Relaxed structures from a DFT study of these cases:
- MoCl5 adsorbed on a full inhibitor layer of acetic acid (bound by AcOH + OH* → C2H3O2* + H2O; 4.5 per nm²) on hydroxylated monoclinic ZrO2(-111), with 4.5 bridging OH per nm²
- the reaction [C2H3O2]* + MoCl5 → Cl* + [C2H3O2]MoCl4* at a full inhibitor layer of acetic acid (bound by AcOH + OH* → C2H3O2* + H2O; 4.5 per nm²) on hydroxylated monoclinic ZrO2(-111), with 4.5 bridging OH per nm²
- the reaction MoCl5 → MoCl4* + Cl* at a full inhibitor layer of acetic acid (bound by AcOH + OH* → C2H3O2* + H2O; 4.5 per nm²) on hydroxylated monoclinic ZrO2(-111), with 4.5 bridging OH per nm²
- MoCl5 adsorbed on a full inhibitor layer of acetic acid (bound by AcOH + OH* → C2H3O2* + H2O; 4.5 per nm²), less one molecule per cell, on hydroxylated monoclinic ZrO2(-111), with 4.5 bridging OH per nm²
- the reaction [C2H3O2]* + MoCl5 → Cl* + [C2H3O2]MoCl4* at a full inhibitor layer of acetic acid (bound by AcOH + OH* → C2H3O2* + H2O; 4.5 per nm²), less one molecule per cell, on hydroxylated monoclinic ZrO2(-111), with 4.5 bridging OH per nm²
- the reaction O-H* + MoCl5 → O-MoCl4* + HCl at a full inhibitor layer of acetic acid (bound by AcOH + OH* → C2H3O2* + H2O; 4.5 per nm²), less one molecule per cell, on hydroxylated monoclinic ZrO2(-111), with 4.5 bridging OH per nm²
- the reaction MoCl5 → MoCl4* + Cl* at a full inhibitor layer of acetic acid (bound by AcOH + OH* → C2H3O2* + H2O; 4.5 per nm²), less one molecule per cell, on hydroxylated monoclinic ZrO2(-111), with 4.5 bridging OH per nm²

They can include metastable forms and reference structures, such as a clean host or a free molecule. Learned potentials proposed many of the starting structures, and made any amorphous part.

A slab (C12Cl5H24MoO84Zr36, net moment 1 μB), relaxed in r2SCAN+rVV10 with the first 45 atoms held:
162
Lattice="11.9703 0 0 -4.9808 11.1149 0 0 0 27.5" pbc="T T F"
H 0.136 2.003 6.001
H 6.455 5.707 6.001
H 0.808 9.414 6
H 7.439 2.711 6.131
H 1.79 6.416 6.131
H -3.862 10.115 6.135
O -0.314 2.757 6.399
O 6.005 6.461 6.4
O 0.357 10.167 6.4
O 7.946 3.331 6.665
O 2.297 7.037 6.664
O -3.355 10.739 6.665
O 10.665 0.424 7.316
O 5.014 4.129 7.315
O -0.636 7.834 7.316
O 4.149 0.677 7.63
O 8.146 0.699 7.563
Zr 9.684 2.355 7.648
O -1.501 4.382 7.631
O 2.496 4.404 7.561
Zr 4.033 6.059 7.648
O -3.155 8.109 7.562
O 4.819 8.087 7.63
Zr -1.617 9.764 7.647
Zr 3.741 2.632 8.046
Zr -1.91 6.337 8.046
Zr 4.411 10.042 8.046
Zr 6.226 0.108 8.101
Zr 0.575 3.813 8.1
Zr 6.894 7.518 8.101
O 1.751 2.014 8.175
O 8.07 5.719 8.178
O 2.42 9.424 8.178
Zr 0.501 0.4 8.405
Zr 6.821 4.106 8.405
Zr 1.17 7.811 8.405
O 5.89 2.14 8.743
O 0.24 5.845 8.743
O 6.559 9.55 8.743
O -0.659 2.231 9.026
O 5.661 5.936 9.027
O 0.01 9.641 9.027
O 8.57 3.07 9.241
O 2.919 6.775 9.241
O -2.731 10.48 9.241
O 3.8 3.003 9.988
O -1.843 6.725 9.98
O 4.46 10.43 9.984
O 6.681 0.188 10.324
O 1.03 3.896 10.315
O 7.339 7.599 10.308
O 0.243 0.321 10.542
O 6.565 4.016 10.541
O 0.916 7.726 10.544
Zr 5.552 2.031 10.852
Zr -0.091 5.743 10.86
Zr 6.207 9.455 10.877
O -1.401 4.173 11.038
O 4.25 0.464 11.068
Zr 6.047 6.043 11.146
O 4.91 7.868 11.056
Zr -0.271 2.334 11.164
Zr 8.627 3.544 11.24
Zr 0.407 9.749 11.165
Zr 2.962 7.235 11.269
Zr -2.689 10.941 11.264
O 9.748 1.739 11.42
O 4.09 5.433 11.397
O -1.544 9.146 11.415
Zr 8.449 0.149 11.6
Zr 2.777 3.881 11.578
Zr -2.874 7.593 11.554
O 8.132 5.574 11.839
O 1.815 1.858 11.863
O 2.471 9.257 11.891
O 7.308 1.999 12.104
O 1.639 5.695 12.118
O -3.996 9.401 12.075
O 4.555 2.93 12.446
O -1.106 6.638 12.442
O 5.176 10.317 12.443
O -0.181 2.842 13.182
O 6.117 6.461 13.17
O 0.482 10.207 13.2
O 8.962 3.671 13.441
O 3.296 7.31 13.464
O -2.344 11.026 13.474
O -3.179 7.493 13.638
O 8.076 0.053 13.708
O 2.459 3.765 13.658
Zr 7.853 5.468 13.94
Zr 1.528 1.737 13.955
Zr 2.226 9.129 14.009
O 0.211 0.205 14.051
Zr 7.713 2.065 14.292
O 6.573 3.897 14.295
O 0.892 7.591 14.289
Zr 4.558 3.312 14.394
Zr 2.058 5.72 14.437
Zr -1.114 7.061 14.386
Zr -3.629 9.441 14.399
Zr 5.233 10.756 14.468
O 6.413 8.863 14.571
O 5.775 1.49 14.713
Zr -1.31 3.644 14.718
O 0.063 5.238 14.727
Zr 5.014 7.323 14.712
Zr -0.634 11.025 14.709
O 9.76 1.649 14.786
O 4.152 5.288 14.881
O -1.531 9.064 14.968
O 3.286 1.754 15.097
O -2.379 5.496 15.079
O 3.973 9.163 15.068
O 0.596 2.703 15.747
O 6.909 6.372 15.704
O 1.212 9.986 15.772
O 2.507 6.933 16.285
O -3.741 10.526 16.338
O 7.955 2.669 16.42
O 2.016 4.33 16.353
O 8.327 7.958 16.385
C 1.397 3.288 16.599
C 7.632 6.968 16.614
O 6.008 10.802 16.56
O 10.035 3.388 16.831
O 4.632 7.16 16.89
C 0.762 10.324 16.925
C 7.172 10.676 17.026
O -0.326 10.938 16.977
C 8.934 2.887 17.192
C 3.433 6.877 17.152
H 2.149 1.685 17.706
Cl -0.618 6.281 17.75
C 1.573 2.594 17.905
H 8.278 5.479 17.943
C 7.598 6.337 17.968
H 2.601 10.24 17.971
C 1.558 9.961 18.13
H 6.595 5.968 18.177
H 1.534 8.873 18.231
H 0.6 2.302 18.3
C -4.66 10.623 18.522
C 8.784 2.511 18.639
H 2.107 3.221 18.614
C 3.119 6.453 18.554
H 9.131 1.478 18.74
H 2.069 6.204 18.67
H 7.932 7.037 18.729
H 3.718 5.57 18.782
H 7.18 9.574 18.807
H -3.667 10.928 18.841
H 7.741 2.552 18.946
H 11.515 0.093 19.012
H 1.151 10.422 19.026
H 9.409 3.138 19.273
H 3.412 7.236 19.257
Cl -1.736 8.767 19.493
Mo -0.844 6.694 19.915
Cl 0.054 4.62 20.447
Cl -2.675 6.132 21.083
Cl 0.787 7.663 21.108

A slab (C12Cl5H24MoO84Zr36, net moment 1 μB), relaxed in r2SCAN+rVV10 with the first 45 atoms held:
162
Lattice="11.9703 0 0 -4.9808 11.1149 0 0 0 27.5" pbc="T T F"
H 0.136 2.003 6.001
H 6.455 5.707 6.001
H 0.808 9.414 6
H 7.439 2.711 6.131
H 1.79 6.416 6.131
H -3.862 10.115 6.135
O -0.314 2.757 6.399
O 6.005 6.461 6.4
O 0.357 10.167 6.4
O 7.946 3.331 6.665
O 2.297 7.037 6.664
O -3.355 10.739 6.665
O 10.665 0.424 7.316
O 5.014 4.129 7.315
O -0.636 7.834 7.316
O 4.149 0.677 7.63
O 8.146 0.699 7.563
Zr 9.684 2.355 7.648
O -1.501 4.382 7.631
O 2.496 4.404 7.561
Zr 4.033 6.059 7.648
O -3.155 8.109 7.562
O 4.819 8.087 7.63
Zr -1.617 9.764 7.647
Zr 3.741 2.632 8.046
Zr -1.91 6.337 8.046
Zr 4.411 10.042 8.046
Zr 6.226 0.108 8.101
Zr 0.575 3.813 8.1
Zr 6.894 7.518 8.101
O 1.751 2.014 8.175
O 8.07 5.719 8.178
O 2.42 9.424 8.178
Zr 0.501 0.4 8.405
Zr 6.821 4.106 8.405
Zr 1.17 7.811 8.405
O 5.89 2.14 8.743
O 0.24 5.845 8.743
O 6.559 9.55 8.743
O -0.659 2.231 9.026
O 5.661 5.936 9.027
O 0.01 9.641 9.027
O 8.57 3.07 9.241
O 2.919 6.775 9.241
O -2.731 10.48 9.241
O 3.8 3.003 9.987
O -1.843 6.727 9.979
O 4.461 10.431 9.983
O 6.681 0.188 10.324
O 1.031 3.894 10.315
O 7.338 7.6 10.308
O 0.244 0.321 10.542
O 6.565 4.017 10.54
O 0.916 7.726 10.544
Zr 5.553 2.031 10.851
Zr -0.089 5.742 10.858
Zr 6.207 9.456 10.877
O -1.401 4.173 11.036
O 4.249 0.463 11.067
Zr 6.046 6.044 11.147
O 4.91 7.869 11.053
Zr -0.27 2.333 11.166
Zr 8.628 3.545 11.239
Zr 0.406 9.749 11.166
Zr 2.963 7.237 11.268
Zr -2.689 10.942 11.265
O 9.748 1.74 11.421
O 4.09 5.434 11.397
O -1.544 9.146 11.417
Zr 8.449 0.15 11.598
Zr 2.777 3.88 11.577
Zr -2.875 7.593 11.553
O 8.131 5.576 11.839
O 1.816 1.857 11.867
O 2.471 9.26 11.889
O 7.31 2 12.101
O 1.64 5.695 12.117
O -3.997 9.401 12.076
O 4.555 2.93 12.444
O -1.111 6.632 12.437
O 5.176 10.318 12.443
O -0.183 2.841 13.183
O 6.117 6.465 13.172
O 0.478 10.208 13.202
O 8.964 3.673 13.439
O 3.302 7.312 13.459
O -2.342 11.02 13.478
O -3.173 7.498 13.642
O 8.077 0.052 13.707
O 2.46 3.764 13.657
Zr 7.852 5.469 13.939
O 0.211 0.206 14.048
Zr 1.529 1.74 13.961
Zr 2.231 9.13 14.007
Zr 7.714 2.068 14.286
O 6.573 3.898 14.288
O 0.889 7.596 14.265
Zr 4.558 3.311 14.392
Zr 2.056 5.722 14.428
Zr -1.108 7.051 14.379
Zr -3.637 9.441 14.397
Zr 5.235 10.758 14.468
O 6.41 8.865 14.568
O 5.779 1.49 14.699
Zr -1.313 3.647 14.721
O 0.062 5.241 14.712
Zr 5.01 7.32 14.722
Zr -0.633 11.023 14.712
O 9.759 1.649 14.788
O 4.152 5.286 14.878
O -1.53 9.064 14.999
O 3.289 1.754 15.096
O -2.381 5.501 15.08
O 3.976 9.165 15.073
O 0.591 2.712 15.746
O 6.897 6.358 15.707
O 1.217 9.991 15.765
O 2.507 6.961 16.237
O -3.72 10.533 16.329
O 7.944 2.669 16.417
O 1.999 4.344 16.361
O 8.286 7.962 16.393
C 1.345 3.328 16.619
C 7.648 6.931 16.608
O 6.03 10.808 16.565
O 10.021 3.4 16.827
O 4.614 7.151 16.907
C 0.896 10.509 16.896
C -4.776 10.671 17.025
O -0.214 11.077 16.984
C 3.401 6.909 17.139
C 8.917 2.91 17.191
H 2.807 10.88 17.705
Cl -0.985 8.078 17.794
H 2.021 1.801 17.879
H 8.673 5.642 17.906
C 7.744 6.222 17.922
C 1.41 2.704 17.972
C 1.869 10.415 18.018
H 6.903 5.547 18.059
H 2.094 9.362 18.205
H 0.41 2.406 18.285
C 3.006 6.54 18.535
C -4.623 10.583 18.517
C 8.758 2.58 18.648
H 1.927 6.463 18.634
H 1.862 3.378 18.695
H 7.808 6.937 18.739
H 9.255 1.621 18.823
H 3.448 5.566 18.755
H 7.149 9.54 18.785
H -3.61 10.822 18.83
H 7.708 2.485 18.917
H 1.482 10.887 18.917
H 11.594 0.088 19.03
H 3.419 7.254 19.249
H 9.256 3.326 19.265
Cl -0.757 5.6 19.902
Mo -0.944 7.911 19.984
Cl -1.105 10.196 20.27
Cl -2.86 7.678 21.135
Cl 0.988 7.973 21.134

A slab (C12Cl5H24MoO84Zr36, net moment 1 μB), relaxed in r2SCAN+rVV10 with the first 45 atoms held:
162
Lattice="11.9703 0 0 -4.9808 11.1149 0 0 0 27.5" pbc="T T F"
H 0.136 2.003 6.001
H 6.455 5.707 6.001
H 0.808 9.414 6
H 7.439 2.711 6.131
H 1.79 6.416 6.131
H -3.862 10.115 6.135
O -0.314 2.757 6.399
O 6.005 6.461 6.4
O 0.357 10.167 6.4
O 7.946 3.331 6.665
O 2.297 7.037 6.664
O -3.355 10.739 6.665
O 10.665 0.424 7.316
O 5.014 4.129 7.315
O -0.636 7.834 7.316
O 4.149 0.677 7.63
O 8.146 0.699 7.563
Zr 9.684 2.355 7.648
O -1.501 4.382 7.631
O 2.496 4.404 7.561
Zr 4.033 6.059 7.648
O -3.155 8.109 7.562
O 4.819 8.087 7.63
Zr -1.617 9.764 7.647
Zr 3.741 2.632 8.046
Zr -1.91 6.337 8.046
Zr 4.411 10.042 8.046
Zr 6.226 0.108 8.101
Zr 0.575 3.813 8.1
Zr 6.894 7.518 8.101
O 1.751 2.014 8.175
O 8.07 5.719 8.178
O 2.42 9.424 8.178
Zr 0.501 0.4 8.405
Zr 6.821 4.106 8.405
Zr 1.17 7.811 8.405
O 5.89 2.14 8.743
O 0.24 5.845 8.743
O 6.559 9.55 8.743
O -0.659 2.231 9.026
O 5.661 5.936 9.027
O 0.01 9.641 9.027
O 8.57 3.07 9.241
O 2.919 6.775 9.241
O -2.731 10.48 9.241
O 3.8 3.003 9.988
O -1.843 6.726 9.98
O 4.46 10.43 9.984
O 6.682 0.188 10.325
O 1.031 3.896 10.315
O 7.339 7.599 10.307
O 0.243 0.321 10.541
O 6.565 4.016 10.54
O 0.916 7.726 10.544
Zr 5.553 2.03 10.852
Zr -0.091 5.744 10.86
Zr 6.206 9.456 10.877
O -1.402 4.173 11.035
O 4.25 0.464 11.067
Zr 6.047 6.042 11.144
O 4.91 7.868 11.055
Zr -0.271 2.334 11.162
Zr 8.627 3.544 11.24
Zr 0.407 9.748 11.166
Zr 2.963 7.237 11.269
Zr -2.689 10.942 11.262
O 9.748 1.739 11.421
O 4.089 5.434 11.397
O -1.544 9.146 11.417
Zr 8.449 0.149 11.601
Zr 2.777 3.882 11.577
Zr -2.874 7.591 11.553
O 8.132 5.574 11.838
O 1.815 1.859 11.861
O 2.471 9.259 11.893
O 7.308 1.999 12.106
O 1.639 5.696 12.118
O -3.996 9.401 12.075
O 4.557 2.931 12.447
O -1.109 6.633 12.442
O 5.175 10.316 12.444
O -0.179 2.847 13.18
O 6.118 6.459 13.169
O 0.484 10.211 13.201
O 8.962 3.672 13.44
O 3.297 7.312 13.461
O -2.346 11.026 13.471
O -3.18 7.492 13.637
O 8.078 0.052 13.711
O 2.459 3.765 13.658
Zr 7.854 5.469 13.94
O 0.21 0.207 14.047
Zr 1.528 1.738 13.953
Zr 2.226 9.131 14.011
Zr 7.714 2.065 14.296
O 6.576 3.897 14.304
O 0.888 7.597 14.273
Zr 4.56 3.312 14.395
Zr 2.059 5.723 14.432
Zr -1.115 7.063 14.386
Zr -3.633 9.441 14.394
Zr 5.233 10.757 14.469
O 6.412 8.864 14.569
O 5.777 1.49 14.716
Zr -1.308 3.646 14.715
O 0.065 5.244 14.732
Zr 5.013 7.319 14.71
Zr -0.639 11.02 14.706
O 9.764 1.651 14.785
O 4.153 5.288 14.875
O -1.534 9.065 14.964
O 3.286 1.754 15.092
O -2.379 5.497 15.08
O 3.974 9.161 15.071
O 0.603 2.705 15.745
O 6.905 6.374 15.702
O 1.216 9.991 15.788
O 2.497 6.952 16.262
O -3.738 10.526 16.332
O 7.962 2.647 16.436
O 2.021 4.334 16.355
O 8.325 7.957 16.384
C 1.41 3.285 16.594
C 7.632 6.966 16.612
O 6.012 10.802 16.56
O 10.04 3.388 16.826
O 4.618 7.16 16.89
C 0.789 10.412 16.92
C 7.177 10.677 17.023
O -0.332 10.967 16.963
C 3.406 6.949 17.149
C 8.949 2.873 17.197
H 2.147 1.653 17.672
Cl -0.503 6.231 17.785
C 1.602 2.576 17.89
H 8.294 5.474 17.924
H 2.559 9.729 17.902
C 7.607 6.325 17.961
C 1.647 10.276 18.131
H 6.609 5.946 18.173
H 0.631 2.307 18.307
H 6.88 0.166 18.478
C -4.65 10.623 18.518
C 8.825 2.484 18.642
H 2.171 3.18 18.592
H 2.504 5.735 18.625
C 3.006 6.702 18.569
H 9.121 1.433 18.716
H 7.943 7.021 18.725
H 7.143 9.583 18.809
H -3.645 10.889 18.832
H 2.287 7.462 18.874
H 1.079 9.794 18.928
H 11.552 0.127 19.009
H 7.795 2.575 18.983
H 3.865 6.726 19.235
H 9.498 3.07 19.266
Cl -1.769 8.656 19.529
Mo -0.801 6.612 19.941
Cl 0.171 4.586 20.509
Cl -2.658 5.946 21.009
Cl 0.731 7.649 21.218

A slab (C12H24O84Zr36), relaxed in r2SCAN+rVV10 with the first 45 atoms held:
156
Lattice="11.9703 0 0 -4.9808 11.1149 0 0 0 27.5" pbc="T T F"
H 0.136 2.003 6.001
H 6.455 5.707 6.001
H 0.808 9.414 6
H 7.439 2.711 6.131
H 1.79 6.416 6.131
H -3.862 10.115 6.135
O -0.314 2.757 6.399
O 6.005 6.461 6.4
O 0.357 10.167 6.4
O 7.946 3.331 6.665
O 2.297 7.037 6.664
O -3.355 10.739 6.665
O 10.665 0.424 7.316
O 5.014 4.129 7.315
O -0.636 7.834 7.316
O 4.149 0.677 7.63
O 8.146 0.699 7.563
Zr 9.684 2.355 7.648
O -1.501 4.382 7.631
O 2.496 4.404 7.561
Zr 4.033 6.059 7.648
O -3.155 8.109 7.562
O 4.819 8.087 7.63
Zr -1.617 9.764 7.647
Zr 3.741 2.632 8.046
Zr -1.91 6.337 8.046
Zr 4.411 10.042 8.046
Zr 6.226 0.108 8.101
Zr 0.575 3.813 8.1
Zr 6.894 7.518 8.101
O 1.751 2.014 8.175
O 8.07 5.719 8.178
O 2.42 9.424 8.178
Zr 0.501 0.4 8.405
Zr 6.821 4.106 8.405
Zr 1.17 7.811 8.405
O 5.89 2.14 8.743
O 0.24 5.845 8.743
O 6.559 9.55 8.743
O -0.659 2.231 9.026
O 5.661 5.936 9.027
O 0.01 9.641 9.027
O 8.57 3.07 9.241
O 2.919 6.775 9.241
O -2.731 10.48 9.241
O 3.801 3.005 9.987
O -1.843 6.726 9.979
O 4.461 10.431 9.983
O 6.682 0.189 10.324
O 1.03 3.897 10.316
O 7.339 7.599 10.309
O 0.243 0.321 10.542
O 6.565 4.018 10.541
O 0.916 7.726 10.545
Zr 5.553 2.031 10.852
Zr -0.09 5.744 10.859
Zr 6.208 9.456 10.876
O -1.403 4.174 11.034
O 4.249 0.465 11.062
O 4.912 7.868 11.053
Zr -0.272 2.334 11.165
Zr 8.627 3.547 11.241
Zr 6.046 6.044 11.15
Zr 0.407 9.748 11.165
Zr 2.965 7.238 11.268
Zr -2.688 10.944 11.263
O 9.748 1.74 11.422
O 4.091 5.434 11.399
O -1.544 9.147 11.419
Zr 8.449 0.149 11.598
Zr 2.778 3.881 11.576
Zr -2.874 7.59 11.552
O 8.127 5.576 11.844
O 1.815 1.861 11.862
O 2.473 9.259 11.887
O 7.308 2 12.104
O 1.642 5.696 12.117
O -3.995 9.401 12.076
O 4.558 2.932 12.447
O -1.114 6.63 12.439
O 5.174 10.313 12.442
O -0.181 2.849 13.18
O 6.115 6.463 13.182
O 0.487 10.22 13.195
O 8.959 3.674 13.441
O 3.307 7.315 13.46
O -2.344 11.032 13.468
O -3.179 7.491 13.638
O 8.079 0.051 13.707
O 2.461 3.766 13.657
Zr 7.852 5.471 13.949
O 0.209 0.208 14.036
Zr 1.528 1.741 13.955
Zr 2.232 9.13 14.004
O 0.887 7.599 14.242
Zr 7.712 2.064 14.288
O 6.575 3.901 14.311
Zr 4.559 3.314 14.396
Zr 2.054 5.725 14.419
Zr -1.112 7.061 14.382
Zr -3.63 9.441 14.384
Zr 5.238 10.758 14.465
O 6.413 8.867 14.578
O 5.776 1.492 14.709
Zr -1.31 3.651 14.717
O 0.065 5.245 14.715
Zr 5.012 7.319 14.731
Zr -0.637 11.022 14.703
O 9.766 1.649 14.777
O 4.149 5.29 14.886
O -1.526 9.069 14.957
O 3.286 1.756 15.096
O -2.378 5.497 15.082
O 3.976 9.164 15.077
O 0.598 2.711 15.742
O 6.91 6.381 15.733
O 1.214 9.982 15.767
O 2.475 6.971 16.236
O -3.722 10.546 16.314
O 7.959 2.623 16.427
O 2.006 4.344 16.363
O 8.341 7.978 16.369
C 1.374 3.311 16.606
C 7.675 6.973 16.614
O 6.029 10.813 16.569
O 10.035 3.361 16.83
O 4.579 7.163 16.922
C 0.799 10.372 16.915
C -4.772 10.673 17.016
O -0.298 10.97 16.977
C 3.359 6.946 17.145
C 8.96 2.806 17.182
H 2.089 1.735 17.782
H 8.141 5.327 17.841
H 2.676 9.971 17.836
C 1.494 2.64 17.934
C 7.708 6.322 17.961
C 1.63 10.084 18.119
H 0.505 2.34 18.281
H 6.683 6.198 18.314
H 1.284 9.14 18.547
C -4.61 10.568 18.509
H 9.182 1.252 18.572
C 8.864 2.299 18.593
H 1.859 6.613 18.645
C 2.941 6.636 18.553
H 1.988 3.284 18.657
H 8.302 6.903 18.662
H 3.338 5.649 18.801
H 7.127 9.531 18.768
H -3.586 10.771 18.811
H 7.836 2.336 18.95
H 1.499 10.865 18.865
H 11.634 0.095 19.031
H 3.382 7.353 19.246
H 9.531 2.848 19.254

A slab (C12H24O84Zr36), relaxed in r2SCAN+rVV10 with the first 45 atoms held:
156
Lattice="11.9703 0 0 -4.9808 11.1149 0 0 0 27.5" pbc="T T F"
H 0.136 2.003 6.001
H 6.455 5.707 6.001
H 0.808 9.414 6
H 7.439 2.711 6.131
H 1.79 6.416 6.131
H -3.862 10.115 6.135
O -0.314 2.757 6.399
O 6.005 6.461 6.4
O 0.357 10.167 6.4
O 7.946 3.331 6.665
O 2.297 7.037 6.664
O -3.355 10.739 6.665
O 10.665 0.424 7.316
O 5.014 4.129 7.315
O -0.636 7.834 7.316
O 4.149 0.677 7.63
O 8.146 0.699 7.563
Zr 9.684 2.355 7.648
O -1.501 4.382 7.631
O 2.496 4.404 7.561
Zr 4.033 6.059 7.648
O -3.155 8.109 7.562
O 4.819 8.087 7.63
Zr -1.617 9.764 7.647
Zr 3.741 2.632 8.046
Zr -1.91 6.337 8.046
Zr 4.411 10.042 8.046
Zr 6.226 0.108 8.101
Zr 0.575 3.813 8.1
Zr 6.894 7.518 8.101
O 1.751 2.014 8.175
O 8.07 5.719 8.178
O 2.42 9.424 8.178
Zr 0.501 0.4 8.405
Zr 6.821 4.106 8.405
Zr 1.17 7.811 8.405
O 5.89 2.14 8.743
O 0.24 5.845 8.743
O 6.559 9.55 8.743
O -0.659 2.231 9.026
O 5.661 5.936 9.027
O 0.01 9.641 9.027
O 8.57 3.07 9.241
O 2.919 6.775 9.241
O -2.731 10.48 9.241
O 3.801 3.005 9.987
O -1.843 6.726 9.979
O 4.461 10.431 9.983
O 6.682 0.189 10.324
O 1.031 3.896 10.316
O 7.339 7.599 10.309
O 0.243 0.321 10.542
O 6.565 4.018 10.541
O 0.916 7.726 10.545
Zr 5.554 2.031 10.852
Zr -0.09 5.744 10.859
Zr 6.208 9.456 10.876
O -1.403 4.174 11.034
O 4.249 0.465 11.062
O 4.912 7.868 11.052
Zr -0.272 2.334 11.164
Zr 8.627 3.547 11.242
Zr 6.047 6.044 11.15
Zr 0.407 9.748 11.165
Zr 2.965 7.238 11.268
Zr -2.688 10.945 11.263
O 9.748 1.74 11.423
O 4.092 5.434 11.4
O -1.544 9.147 11.419
Zr 8.449 0.149 11.598
Zr 2.778 3.88 11.575
Zr -2.874 7.59 11.552
O 8.127 5.576 11.844
O 1.815 1.861 11.862
O 2.473 9.259 11.887
O 7.308 2 12.104
O 1.642 5.696 12.116
O -3.995 9.4 12.076
O 4.557 2.931 12.447
O -1.115 6.63 12.438
O 5.174 10.313 12.442
O -0.181 2.849 13.18
O 6.115 6.463 13.182
O 0.488 10.22 13.195
O 8.959 3.674 13.441
O 3.307 7.315 13.461
O -2.344 11.033 13.468
O -3.179 7.491 13.638
O 8.08 0.051 13.707
O 2.461 3.766 13.656
Zr 7.852 5.471 13.949
O 0.209 0.208 14.035
Zr 1.529 1.741 13.955
Zr 2.232 9.13 14.004
O 0.887 7.599 14.241
Zr 7.712 2.064 14.288
O 6.574 3.9 14.31
Zr 4.558 3.313 14.396
Zr 2.054 5.725 14.418
Zr -1.112 7.06 14.382
Zr -3.629 9.441 14.383
Zr 5.238 10.758 14.465
O 6.414 8.867 14.578
O 5.777 1.492 14.71
Zr -1.31 3.651 14.716
O 0.065 5.245 14.715
Zr 5.013 7.32 14.731
Zr -0.636 11.022 14.703
O 9.766 1.649 14.777
O 4.149 5.29 14.885
O -1.527 9.069 14.955
O 3.287 1.756 15.096
O -2.378 5.497 15.082
O 3.976 9.164 15.077
O 0.598 2.711 15.742
O 6.91 6.38 15.733
O 1.215 9.982 15.769
O 2.475 6.971 16.236
O -3.719 10.546 16.312
O 7.96 2.626 16.426
O 2.006 4.343 16.363
O 8.341 7.977 16.37
C 1.371 3.312 16.607
C 7.674 6.973 16.615
O 6.031 10.812 16.57
O 10.036 3.361 16.83
O 4.578 7.163 16.923
C 0.796 10.37 16.916
C -4.769 10.674 17.015
O -0.301 10.967 16.976
C 3.358 6.947 17.146
C 8.96 2.807 17.182
H 2.081 1.742 17.794
H 8.119 5.323 17.845
H 2.669 9.953 17.842
C 1.484 2.647 17.939
C 7.702 6.325 17.963
C 1.624 10.083 18.123
H 0.493 2.348 18.28
H 6.677 6.217 18.319
C -4.605 10.57 18.508
H 9.183 1.255 18.573
C 8.863 2.302 18.593
H 1.857 6.619 18.645
C 2.94 6.639 18.554
H 1.263 9.15 18.564
H 1.972 3.295 18.662
H 8.306 6.899 18.661
H 3.334 5.652 18.802
H 7.125 9.535 18.769
H -3.58 10.768 18.809
H 7.834 2.337 18.948
H 1.504 10.875 18.859
H 11.643 0.102 19.03
H 3.382 7.356 19.246
H 9.527 2.853 19.255
